Relaxed structures: GaP0.8125Sb0.1875/AlAs0.75P0.25 on GaAs(001)

Each layer is strained to the substrate's lattice, and an alloy is one quasirandom cell.

A superlattice of the two layers (Al24As18Ga24P26Sb4), relaxed in r2SCAN:
96
Lattice="7.9917 0 0 0 7.9917 0 0 0 33.1655" pbc="T T T"
Ga 7.983 0.034 0.721
Ga 0.001 3.96 0.74
Ga 3.994 4.036 0.743
Ga 4.004 7.95 0.726
P 1.988 0.017 2.038
P 6.003 0.017 2.052
P 1.989 3.978 2.058
P 6.003 3.978 2.057
Ga 1.881 5.997 3.317
Ga 6.11 5.994 3.322
Ga 2.011 1.994 3.419
Ga 5.979 1.997 3.423
P 0.001 1.996 4.715
P 0.001 5.995 4.726
P 3.995 1.996 4.806
Sb 3.995 5.995 4.798
Ga 0 0.01 6.045
Ga 0 3.986 6.044
Ga 3.995 0.126 6.259
Ga 3.995 3.869 6.256
P 1.921 0.025 7.468
P 6.07 0.025 7.468
P 1.921 3.971 7.467
P 6.07 3.971 7.467
Ga 1.835 1.998 8.804
Ga 6.156 1.997 8.805
Ga 1.861 5.994 8.772
Ga 6.13 5.995 8.774
P 0.001 5.995 10.241
P 0.001 1.997 10.253
Sb 3.995 1.997 10.254
Sb 3.995 5.996 10.254
Ga 0.003 0.021 11.588
Ga 0 3.976 11.583
Ga 3.992 0.001 11.868
Ga 3.996 3.996 11.861
P 1.917 0.018 13.05
P 6.073 0.019 13.034
P 1.918 3.979 13.032
P 6.074 3.979 13.032
Ga 1.834 5.984 14.316
Ga 6.154 5.995 14.304
Ga 1.943 2.009 14.413
Ga 6.05 1.999 14.401
P 4.003 2.011 15.705
Sb 3.999 5.987 15.725
P 7.987 2.006 15.806
P 7.984 5.985 15.79
Al 7.955 3.997 17.137
Al 0.001 7.989 17.1
Al 3.993 0.155 17.164
Al 4.038 3.848 17.202
As 6.006 0.016 18.538
P 6.007 3.976 18.538
As 1.985 0.018 18.558
As 1.989 3.978 18.555
Al 6.021 2.038 19.918
Al 5.946 5.951 19.903
Al 1.972 2.001 19.987
Al 2.051 5.991 19.968
As 4.021 2.004 21.335
P 4.023 5.986 21.325
As 7.97 5.987 21.312
As 7.967 2.004 21.385
Al 4.043 4.038 22.715
Al 4.049 7.948 22.706
Al 7.946 4.015 22.764
Al 7.94 7.973 22.754
As 2.009 4.007 24.104
P 5.983 4.008 24.109
As 2.009 7.98 24.104
P 5.983 7.98 24.107
Al 5.987 1.998 25.431
Al 5.991 5.994 25.445
Al 2.004 2.004 25.513
Al 2 5.988 25.529
As 4.022 2.006 26.897
As 7.966 2.006 26.901
As 4.022 5.986 26.898
As 7.965 5.986 26.9
Al 4.049 4 28.329
Al 7.938 4.004 28.345
Al 4.01 7.988 28.295
Al 7.977 7.984 28.311
As 2.008 4.012 29.701
P 5.982 4.011 29.725
As 2.008 7.975 29.706
As 5.983 7.977 29.733
Al 2.015 2.001 31.091
Al 5.977 2.043 31.069
Al 5.949 5.95 31.134
Al 2.045 5.99 31.157
As 4.001 2.006 32.513
As 7.986 2.007 32.451
P 4.002 5.984 32.522
As 7.987 5.984 32.517
